Relaxed structures: MgZn2F6

In MgZn2F6, every Zn atom was replaced by Be, Ca or Cd. Each began in the structure of MgZn2F6, and the atoms and the lattice relaxed within its symmetry.

MgZn2F6 (P-31m), relaxed in rMS-RPBEl (VASP):
{"group": "P-31m", "cell": {"a": 5.193, "c": 4.578}, "sites": [["F", "6k", 0, 0.3272, 0.257], ["Mg", "1a", 0, 0, 0], ["Zn", "2d", "1/3", "2/3", 0.5]]}

MgZn2F6 (P-31m), relaxed in r2SCAN+rVV10 (our DFT code):
{"group": "P-31m", "cell": {"a": 5.083, "c": 4.406}, "sites": [["F", "6k", 0, 0.3279, 0.2536], ["Mg", "1a", 0, 0, 0], ["Zn", "2d", "1/3", "2/3", 0.5]]}

MgZn2F6 (P-31m), relaxed in rev-vdW-DF2 (CP2K):
{"group": "P-31m", "cell": {"a": 5.203, "c": 4.453}, "sites": [["F", "6k", 0, 0.3296, 0.2543], ["Mg", "1a", 0, 0, 0], ["Zn", "2d", "1/3", "2/3", 0.5]]}

MgBe2F6 (P-31m), relaxed in PBEsol (our DFT code):
{"group": "P-31m", "cell": {"a": 4.508, "c": 4.364}, "sites": [["Be", "2d", "1/3", "2/3", 0.5], ["F", "6k", 0, 0.3572, 0.2794], ["Mg", "1a", 0, 0, 0]]}

MgBe2F6 (P-31m), relaxed in rMS-RPBEl (VASP):
{"group": "P-31m", "cell": {"a": 4.578, "c": 4.442}, "sites": [["Be", "2d", "1/3", "2/3", 0.5], ["F", "6k", 0, 0.3565, 0.2808], ["Mg", "1a", 0, 0, 0]]}

MgBe2F6 (P-31m), relaxed in r2SCAN+rVV10 (our DFT code):
{"group": "P-31m", "cell": {"a": 4.488, "c": 4.323}, "sites": [["Be", "2d", "1/3", "2/3", 0.5], ["F", "6k", 0, 0.3565, 0.2782], ["Mg", "1a", 0, 0, 0]]}

MgCa2F6 (P-31m), relaxed in PBEsol (our DFT code):
{"group": "P-31m", "cell": {"a": 5.616, "c": 4.409}, "sites": [["Ca", "2d", "1/3", "2/3", 0.5], ["F", "6k", 0, 0.3087, 0.2449], ["Mg", "1a", 0, 0, 0]]}

MgCa2F6 (P-31m), relaxed in rMS-RPBEl (VASP):
{"group": "P-31m", "cell": {"a": 5.739, "c": 4.556}, "sites": [["Ca", "2d", "1/3", "2/3", 0.5], ["F", "6k", 0, 0.3066, 0.2448], ["Mg", "1a", 0, 0, 0]]}

MgCa2F6 (P-31m), relaxed in r2SCAN+rVV10 (our DFT code):
{"group": "P-31m", "cell": {"a": 5.613, "c": 4.368}, "sites": [["Ca", "2d", "1/3", "2/3", 0.5], ["F", "6k", 0, 0.3073, 0.243], ["Mg", "1a", 0, 0, 0]]}

MgCd2F6 (P-31m), relaxed in r2SCAN (our DFT code):
{"group": "P-31m", "cell": {"a": 5.531, "c": 4.458}, "sites": [["Cd", "2d", "1/3", "2/3", 0.5], ["F", "6k", 0, 0.3079, 0.2423], ["Mg", "1a", 0, 0, 0]]}

MgCd2F6 (P-31m), relaxed in rMS-RPBEl (VASP):
{"group": "P-31m", "cell": {"a": 5.621, "c": 4.631}, "sites": [["Cd", "2d", "1/3", "2/3", 0.5], ["F", "6k", 0, 0.3077, 0.2441], ["Mg", "1a", 0, 0, 0]]}

MgCd2F6 (P-31m), relaxed in r2SCAN+rVV10 (our DFT code):
{"group": "P-31m", "cell": {"a": 5.521, "c": 4.412}, "sites": [["Cd", "2d", "1/3", "2/3", 0.5], ["F", "6k", 0, 0.3082, 0.2412], ["Mg", "1a", 0, 0, 0]]}

MgCd2F6 (P-31m), relaxed in rev-vdW-DF2 (CP2K):
{"group": "P-31m", "cell": {"a": 5.649, "c": 4.446}, "sites": [["Cd", "2d", "1/3", "2/3", 0.5], ["F", "6k", 0, 0.3098, 0.2415], ["Mg", "1a", 0, 0, 0]]}

MgCd2F6 (P-31m), held on the lattice of MgZn2F6, relaxed in r2SCAN (our DFT code):
{"group": "P-31m", "cell": {"a": 5.097, "c": 4.435}, "sites": [["Cd", "2d", "1/3", "2/3", 0.5], ["F", "6k", 0, 0.3119, 0.2266], ["Mg", "1a", 0, 0, 0]]}

MgCd2F6 (P-31m), held on the lattice of MgZn2F6, relaxed in rMS-RPBEl (VASP):
{"group": "P-31m", "cell": {"a": 5.193, "c": 4.578}, "sites": [["Cd", "2d", "1/3", "2/3", 0.5], ["F", "6k", 0, 0.3104, 0.2298], ["Mg", "1a", 0, 0, 0]]}

MgCd2F6 (P-31m), held on the lattice of MgZn2F6, relaxed in r2SCAN+rVV10 (our DFT code):
{"group": "P-31m", "cell": {"a": 5.083, "c": 4.406}, "sites": [["Cd", "2d", "1/3", "2/3", 0.5], ["F", "6k", 0, 0.3124, 0.2254], ["Mg", "1a", 0, 0, 0]]}
